Relaxed structures from a DFT study of interstitial Ta at the 30° Shockley partial in Si (Fd-3m)

They can include metastable forms and reference structures, such as a clean host or a free molecule. Learned potentials proposed many of the starting structures, and made any amorphous part.

The defect in the dipole's cell (Si576Ta, charge -1), relaxed in r2SCAN:
577
Lattice="20.5541 -18.8822 0.9265 19.5229 18.8822 -0.7957 0 0 15.3992" pbc="T T T"
Si 11.99 9.034 -0.306
Si 27.567 9.827 -0.268
Si 25.382 6.674 -0.181
Si 25.362 9.023 -0.186
Si 14.23 9.813 -0.195
Si 14.251 12.182 -0.167
Si 21.024 2.743 -0.053
Si 16.554 3.532 -0.086
Si 23.232 3.535 -0.083
Si 16.502 5.888 -0.149
Si 23.173 5.885 -0.133
Si 18.727 6.668 -0.124
Si 18.707 9.024 -0.136
Si 20.931 9.806 -0.134
Si 20.938 12.163 -0.103
Si 23.158 12.95 -0.13
Si 16.496 12.954 -0.109
Si 23.193 15.306 -0.063
Si 16.554 15.314 -0.032
Si 18.798 16.106 -0.013
Si 12.382 -0.412 0.141
Si 14.554 0.388 0.068
Si 21.125 0.39 0.056
Si 25.717 -2.738 0.211
Si 12.423 -2.779 0.265
Si 28.084 -6.671 0.403
Si 10.289 -6.033 0.434
Si 10.284 -3.726 0.436
Si 30.371 -3.471 0.388
Si 30.322 -5.859 0.522
Si 8.048 -6.724 0.554
Si 5.877 -2.773 0.672
Si 5.951 -0.392 0.85
Si 32.617 -2.706 0.852
Si 3.786 0.409 0.942
Si 39.549 -0.408 1.068
Si 37.358 0.396 1.122
Si 4.064 2.764 1.164
Si 6.332 3.53 1.245
Si 32.816 -0.358 1.279
Si 6.377 5.895 1.321
Si 33.113 3.61 1.429
Si 33.134 5.949 1.476
Si 8.627 6.648 1.521
Si 30.906 2.87 1.637
Si 28.703 6.722 1.601
Si 28.689 9.059 1.628
Si 10.873 9.848 1.594
Si 9.186 -0.624 1.717
Si 10.951 2.693 1.681
Si 13.136 5.879 1.684
Si 26.507 5.901 1.732
Si 15.355 9.032 1.742
Si 24.254 9.8 1.749
Si 24.355 2.742 1.837
Si 13.175 3.516 1.763
Si 26.55 3.549 1.775
Si 19.845 5.88 1.809
Si 15.367 6.669 1.76
Si 22.063 6.662 1.797
Si 22.039 9.015 1.787
Si 17.589 9.81 1.786
Si 24.253 12.149 1.776
Si 17.604 12.17 1.818
Si 19.835 12.953 1.831
Si 28.81 -0.374 1.876
Si 24.504 0.392 1.911
Si 17.684 2.744 1.861
Si 19.902 3.526 1.863
Si 19.885 15.311 1.905
Si 22.11 16.107 1.885
Si 15.601 -0.399 2.041
Si 22.29 -0.39 1.968
Si 11.247 0.367 2.037
Si 17.807 0.391 2.001
Si 17.963 -16.117 2.095
Si 20.188 -15.322 2.078
Si 26.816 -3.572 2.119
Si 20.176 -3.531 2.105
Si 15.726 -2.753 2.127
Si 22.391 -2.743 2.095
Si 20.238 -12.965 2.15
Si 15.823 -12.154 2.203
Si 22.466 -12.183 2.168
Si 15.825 -9.805 2.228
Si 22.484 -9.826 2.196
Si 18.041 -9.023 2.192
Si 24.713 -9.049 2.245
Si 18.02 -6.67 2.178
Si 24.708 -6.692 2.219
Si 13.572 -5.904 2.242
Si 20.239 -5.887 2.168
Si 13.528 -3.551 2.191
Si 29.131 -2.784 2.183
Si 30.869 0.613 2.247
Si 11.389 -9.062 2.346
Si 26.933 -5.909 2.296
Si 9.169 -2.884 2.328
Si 29.201 -9.853 2.405
Si 11.377 -6.725 2.37
Si 31.439 -6.647 2.499
Si 6.942 -5.956 2.5
Si 6.961 -3.618 2.547
Si 33.691 -5.897 2.677
Si 7.256 0.365 2.698
Si 33.736 -3.531 2.771
Si 36.008 -2.773 2.829
Si 2.714 -0.406 2.86
Si 0.523 0.399 2.913
Si 36.285 -0.417 3.041
Si 34.125 0.394 3.127
Si 7.477 2.705 3.152
Si 34.201 2.772 3.304
Si 32.037 6.728 3.422
Si 9.748 3.432 3.537
Si 29.828 3.742 3.532
Si 9.753 5.823 3.48
Si 29.796 6.045 3.538
Si 11.991 9.027 3.541
Si 11.989 6.647 3.582
Si 27.583 9.81 3.583
Si 14.32 2.736 3.729
Si 27.673 2.85 3.727
Si 16.495 5.884 3.701
Si 23.186 5.875 3.718
Si 18.722 6.665 3.726
Si 25.393 6.675 3.667
Si 18.706 9.023 3.712
Si 25.368 9.025 3.662
Si 14.228 9.816 3.655
Si 20.93 9.807 3.715
Si 14.248 12.187 3.684
Si 20.944 12.164 3.744
Si 16.492 12.956 3.746
Si 23.166 12.951 3.717
Si 25.557 -0.411 3.849
Si 27.726 0.528 3.78
Si 21.033 2.741 3.795
Si 16.546 3.526 3.765
Si 23.244 3.52 3.765
Si 16.547 15.316 3.827
Si 23.213 15.309 3.781
Si 18.786 16.107 3.845
Si 18.965 -0.393 3.916
Si 14.442 0.386 3.948
Si 21.172 0.388 3.891
Si 21.274 -16.116 3.997
Si 16.883 -15.309 4.042
Si 23.516 -15.322 4.022
Si 19.059 -2.746 4.024
Ta 27.896 -1.912 4.049
Si 12.228 -0.429 4.047
Si 16.919 -12.954 4.11
Si 23.576 -12.963 4.096
Si 19.138 -12.17 4.084
Si 19.147 -9.814 4.114
Si 21.371 -9.036 4.119
Si 21.355 -6.679 4.102
Si 16.908 -5.888 4.104
Si 23.587 -5.916 4.136
Si 23.451 -3.561 4.071
Si 16.852 -3.536 4.05
Si 25.651 -2.864 4.069
Si 12.415 -2.775 4.122
Si 25.818 -12.187 4.164
Si 12.515 -9.826 4.242
Si 25.845 -9.821 4.185
Si 14.719 -9.022 4.163
Si 14.697 -6.675 4.155
Si 28.092 -6.665 4.248
Si 28.085 -9.038 4.301
Si 10.245 -5.914 4.292
Si 10.225 -3.554 4.299
Si 30.363 -3.442 4.283
Si 8.046 -6.726 4.407
Si 30.312 -5.822 4.388
Si 5.917 -2.792 4.513
Si 6.13 -0.43 4.637
Si 32.612 -2.71 4.69
Si 3.922 0.391 4.746
Si 30.939 0.65 4.689
Si 32.977 -0.378 5.02
Si 39.488 -0.406 4.959
Si 37.295 0.398 5.024
Si 4.082 2.755 5.003
Si 6.346 3.518 5.078
Si 6.386 5.886 5.162
Si 33.147 3.629 5.252
Si 33.148 5.962 5.324
Si 30.952 2.887 5.368
Si 8.632 6.644 5.366
Si 10.875 9.836 5.44
Si 10.923 2.679 5.546
Si 13.127 5.867 5.537
Si 28.699 6.722 5.505
Si 28.689 9.059 5.504
Si 13.16 3.5 5.617
Si 26.498 5.906 5.594
Si 15.361 6.661 5.61
Si 22.064 6.66 5.641
Si 15.354 9.025 5.588
Si 22.038 9.014 5.634
Si 17.588 9.805 5.634
Si 24.252 9.798 5.598
Si 24.249 12.146 5.629
Si 17.688 2.745 5.706
Si 24.35 2.72 5.696
Si 19.905 3.526 5.71
Si 26.533 3.554 5.659
Si 19.847 5.88 5.655
Si 17.609 12.165 5.663
Si 19.839 12.952 5.678
Si 19.894 15.31 5.747
Si 22.122 16.108 5.726
Si 15.636 -0.4 5.845
Si 22.268 -0.396 5.844
Si 29.125 -0.364 5.818
Si 17.833 0.393 5.82
Si 24.483 0.361 5.793
Si 20.18 -15.318 5.936
Si 17.952 -16.115 5.954
Si 20.236 -12.961 6.003
Si 22.466 -12.173 6.021
Si 15.833 -12.146 6.049
Si 22.492 -9.814 6.048
Si 18.043 -9.02 6.044
Si 18.019 -6.669 6.033
Si 20.237 -5.889 6.022
Si 13.534 -3.555 6.039
Si 20.168 -3.534 5.968
Si 15.732 -2.754 5.968
Si 22.379 -2.745 5.993
Si 11.09 0.348 5.987
Si 15.828 -9.799 6.079
Si 24.726 -9.034 6.099
Si 24.736 -6.67 6.077
Si 13.577 -5.907 6.084
Si 26.963 -3.543 6.087
Si 11.389 -9.066 6.172
Si 11.38 -6.73 6.171
Si 26.977 -5.89 6.15
Si 29.244 -2.667 6.218
Si 29.201 -9.857 6.254
Si 31.44 -6.667 6.332
Si 9.142 -2.874 6.305
Si 6.935 -5.959 6.354
Si 6.942 -3.622 6.425
Si 33.684 -5.894 6.528
Si 33.731 -3.524 6.615
Si 35.993 -2.765 6.687
Si 2.776 -0.405 6.657
Si 0.582 0.398 6.723
Si 7.09 0.393 6.652
Si 36.144 -0.398 6.934
Si 9.141 -0.621 6.96
Si 33.935 0.427 7.042
Si 7.448 2.722 7.023
Si 34.16 2.788 7.166
Si 9.746 5.827 7.334
Si 32.031 6.719 7.271
Si 9.733 3.44 7.394
Si 29.854 3.545 7.374
Si 29.833 5.905 7.385
Si 11.986 6.645 7.435
Si 11.992 9.023 7.39
Si 27.567 9.825 7.433
Si 16.5 5.888 7.549
Si 25.382 6.675 7.523
Si 25.361 9.023 7.515
Si 14.231 9.81 7.502
Si 14.254 12.179 7.524
Si 27.848 0.42 7.638
Si 14.333 2.735 7.574
Si 21.022 2.739 7.649
Si 27.664 2.765 7.562
Si 16.552 3.532 7.612
Si 23.233 3.518 7.613
Si 23.176 5.874 7.566
Si 18.726 6.667 7.574
Si 18.706 9.024 7.562
Si 20.93 9.806 7.563
Si 20.938 12.163 7.595
Si 23.157 12.95 7.568
Si 16.498 12.953 7.589
Si 23.193 15.306 7.635
Si 25.643 -0.398 7.711
Si 21.131 0.386 7.75
Si 16.56 15.313 7.665
Si 18.802 16.106 7.688
Si 21.287 -16.116 7.839
Si 12.38 -0.412 7.839
Si 18.923 -0.397 7.775
Si 14.553 0.388 7.765
Si 16.862 -15.315 7.9
Si 23.528 -15.325 7.862
Si 23.581 -12.967 7.939
Si 19.133 -12.171 7.937
Si 16.837 -3.536 7.905
Si 23.551 -3.532 7.911
Si 19.043 -2.75 7.879
Si 25.78 -2.743 7.932
Si 16.911 -12.957 7.962
Si 25.823 -12.199 8.008
Si 19.15 -9.814 7.964
Si 25.846 -9.832 8.033
Si 14.709 -9.031 8.014
Si 21.374 -9.03 7.969
Si 14.684 -6.682 8.007
Si 21.364 -6.671 7.951
Si 16.895 -5.89 7.956
Si 23.592 -5.891 7.978
Si 12.421 -2.779 7.963
Si 12.495 -9.817 8.094
Si 28.091 -6.683 8.107
Si 10.288 -6.034 8.134
Si 10.283 -3.727 8.134
Si 28.086 -9.057 8.157
Si 30.327 -5.877 8.233
Si 30.344 -3.499 8.182
Si 8.048 -6.726 8.254
Si 5.877 -2.774 8.371
Si 32.605 -2.725 8.547
Si 5.951 -0.393 8.549
Si 3.787 0.409 8.641
Si 39.547 -0.408 8.768
Si 37.355 0.397 8.819
Si 4.064 2.763 8.863
Si 6.333 3.527 8.945
Si 32.812 -0.378 8.98
Si 6.378 5.891 9.021
Si 33.114 3.611 9.132
Si 33.134 5.949 9.178
Si 8.628 6.64 9.224
Si 30.906 2.873 9.348
Si 28.7 6.719 9.305
Si 28.688 9.056 9.329
Si 10.881 9.824 9.295
Si 9.186 -0.625 9.416
Si 10.951 2.691 9.38
Si 13.138 5.875 9.384
Si 26.504 5.899 9.435
Si 15.356 9.03 9.44
Si 24.251 9.804 9.448
Si 24.353 2.738 9.541
Si 13.176 3.513 9.463
Si 26.549 3.547 9.486
Si 19.843 5.881 9.507
Si 15.368 6.668 9.459
Si 22.061 6.662 9.491
Si 22.037 9.015 9.484
Si 17.589 9.809 9.484
Si 17.605 12.169 9.516
Si 24.252 12.151 9.475
Si 19.835 12.953 9.53
Si 28.821 -0.374 9.643
Si 24.484 0.382 9.618
Si 17.68 2.744 9.56
Si 19.898 3.527 9.562
Si 19.888 15.31 9.604
Si 22.113 16.106 9.585
Si 15.599 -0.399 9.739
Si 22.276 -0.401 9.67
Si 11.247 0.365 9.736
Si 17.805 0.391 9.697
Si 17.964 -16.116 9.796
Si 20.189 -15.319 9.779
Si 20.18 -3.534 9.807
Si 15.719 -2.753 9.825
Si 22.399 -2.754 9.809
Si 20.24 -12.962 9.85
Si 15.822 -12.156 9.903
Si 22.47 -12.179 9.867
Si 15.824 -9.807 9.928
Si 22.489 -9.819 9.896
Si 18.04 -9.025 9.891
Si 24.721 -9.041 9.945
Si 18.019 -6.672 9.877
Si 24.712 -6.678 9.922
Si 13.571 -5.905 9.941
Si 20.236 -5.889 9.866
Si 13.523 -3.552 9.89
Si 26.898 -3.527 9.907
Si 11.387 -9.063 10.047
Si 26.943 -5.891 9.996
Si 9.169 -2.884 10.027
Si 29.119 -2.704 10
Si 30.884 0.613 9.959
Si 29.203 -9.863 10.109
Si 11.375 -6.726 10.07
Si 31.457 -6.68 10.186
Si 6.941 -5.956 10.199
Si 6.96 -3.617 10.246
Si 33.701 -5.909 10.372
Si 7.256 0.363 10.398
Si 33.751 -3.543 10.451
Si 36.017 -2.775 10.527
Si 2.715 -0.407 10.559
Si 0.524 0.399 10.611
Si 36.286 -0.418 10.74
Si 34.119 0.382 10.827
Si 7.478 2.703 10.852
Si 34.198 2.763 11.006
Si 32.027 6.718 11.122
Si 9.75 3.427 11.238
Si 29.79 3.715 11.238
Si 9.755 5.816 11.18
Si 29.787 6.024 11.24
Si 11.996 9.018 11.244
Si 11.991 6.64 11.285
Si 27.581 9.812 11.282
Si 14.319 2.735 11.43
Si 27.649 2.77 11.411
Si 16.495 5.884 11.401
Si 23.181 5.883 11.414
Si 18.722 6.666 11.425
Si 25.39 6.682 11.364
Si 18.705 9.024 11.411
Si 25.366 9.029 11.361
Si 14.232 9.811 11.356
Si 20.93 9.807 11.413
Si 14.252 12.182 11.384
Si 20.943 12.165 11.443
Si 16.495 12.954 11.446
Si 23.165 12.952 11.417
Si 27.693 0.401 11.539
Si 21.027 2.743 11.494
Si 16.545 3.526 11.466
Si 23.235 3.529 11.46
Si 16.551 15.313 11.525
Si 23.214 15.309 11.481
Si 18.79 16.106 11.544
Si 18.955 -0.395 11.613
Si 25.522 -0.402 11.595
Si 14.441 0.386 11.648
Si 21.159 0.39 11.589
Si 21.275 -16.116 11.696
Si 16.882 -15.314 11.744
Si 23.518 -15.322 11.722
Si 16.844 -3.539 11.747
Si 19.049 -2.749 11.717
Si 12.228 -0.429 11.746
Si 16.917 -12.958 11.81
Si 23.576 -12.963 11.796
Si 19.137 -12.172 11.784
Si 19.147 -9.815 11.813
Si 21.37 -9.033 11.818
Si 21.352 -6.676 11.801
Si 16.904 -5.891 11.803
Si 23.577 -5.897 11.83
Si 23.52 -3.54 11.758
Si 12.414 -2.775 11.822
Si 25.74 -2.75 11.791
Si 25.819 -12.189 11.862
Si 12.509 -9.833 11.942
Si 25.844 -9.821 11.884
Si 14.713 -9.028 11.862
Si 14.694 -6.679 11.854
Si 28.085 -9.042 12.002
Si 28.09 -6.66 11.953
Si 10.244 -5.913 11.991
Si 10.223 -3.553 11.999
Si 30.338 -3.448 11.985
Si 8.045 -6.724 12.106
Si 30.328 -5.841 12.06
Si 5.917 -2.792 12.214
Si 6.131 -0.431 12.337
Si 32.625 -2.734 12.367
Si 3.923 0.391 12.445
Si 30.928 0.611 12.414
Si 32.981 -0.401 12.727
Si 39.491 -0.407 12.657
Si 37.299 0.396 12.722
Si 4.083 2.755 12.702
Si 6.347 3.518 12.777
Si 6.386 5.886 12.861
Si 33.132 3.613 12.951
Si 33.14 5.95 13.022
Si 30.931 2.864 13.068
Si 8.633 6.641 13.063
Si 10.875 9.837 13.136
Si 10.924 2.678 13.247
Si 13.129 5.866 13.241
Si 28.695 6.724 13.201
Si 28.688 9.06 13.202
Si 13.161 3.499 13.319
Si 26.535 3.559 13.328
Si 26.496 5.908 13.285
Si 15.362 6.66 13.311
Si 22.063 6.666 13.339
Si 15.355 9.024 13.291
Si 22.036 9.017 13.333
Si 17.589 9.805 13.335
Si 24.252 9.8 13.298
Si 24.248 12.147 13.33
Si 28.978 -0.349 13.391
Si 17.688 2.746 13.407
Si 24.341 2.749 13.394
Si 19.904 3.529 13.41
Si 19.846 5.883 13.355
Si 17.609 12.165 13.365
Si 19.839 12.951 13.378
Si 19.895 15.309 13.448
Si 22.122 16.107 13.426
Si 15.634 -0.4 13.545
Si 22.243 -0.4 13.544
Si 17.83 0.393 13.521
Si 24.437 0.396 13.508
Si 20.182 -15.319 13.635
Si 17.954 -16.116 13.654
Si 20.236 -12.961 13.703
Si 15.826 -12.154 13.748
Si 22.466 -12.174 13.72
Si 22.488 -9.814 13.747
Si 18.039 -9.025 13.742
Si 18.014 -6.672 13.731
Si 20.23 -5.89 13.719
Si 13.533 -3.555 13.739
Si 20.162 -3.536 13.653
Si 26.901 -3.51 13.75
Si 15.73 -2.754 13.666
Si 22.371 -2.754 13.654
Si 11.091 0.347 13.688
Si 15.823 -9.806 13.778
Si 24.722 -9.034 13.796
Si 24.715 -6.67 13.77
Si 13.577 -5.907 13.783
Si 26.949 -5.878 13.848
Si 29.136 -2.682 13.824
Si 11.388 -9.066 13.871
Si 11.38 -6.729 13.87
Si 29.202 -9.86 13.951
Si 31.444 -6.663 14.027
Si 9.142 -2.873 14.006
Si 6.935 -5.958 14.053
Si 6.942 -3.621 14.125
Si 33.689 -5.898 14.229
Si 33.73 -3.528 14.314
Si 35.994 -2.765 14.382
Si 2.777 -0.405 14.357
Si 0.584 0.398 14.422
Si 7.091 0.394 14.351
Si 36.152 -0.4 14.633
Si 9.142 -0.621 14.661
Si 33.945 0.422 14.74
Si 7.448 2.724 14.723
Si 34.159 2.784 14.863
Si 9.746 5.829 15.034
Si 32.029 6.718 14.968
Si 9.733 3.441 15.093
Si 29.846 3.546 15.069
Si 29.83 5.907 15.079
Si 11.984 6.652 15.134
Si 27.652 2.774 15.238
Si 27.823 0.434 15.315
Si 14.334 2.735 15.276
Si 25.622 -0.394 15.395
Si 21.289 -16.116 15.539
Si 18.92 -0.396 15.477
Si 16.862 -15.317 15.597
Si 23.529 -15.325 15.562
Si 23.581 -12.966 15.639
Si 19.131 -12.173 15.636
Si 21.357 -6.674 15.65
Si 16.839 -3.536 15.601
Si 23.51 -3.536 15.586
Si 19.045 -2.749 15.572
Si 16.909 -12.959 15.662
Si 25.824 -12.195 15.706
Si 19.147 -9.816 15.663
Si 25.845 -9.827 15.732
Si 14.708 -9.032 15.713
Si 21.37 -9.033 15.668
Si 14.684 -6.682 15.707
Si 16.895 -5.89 15.655
Si 23.582 -5.893 15.679
Si 12.494 -9.818 15.792
Si 28.086 -9.049 15.846
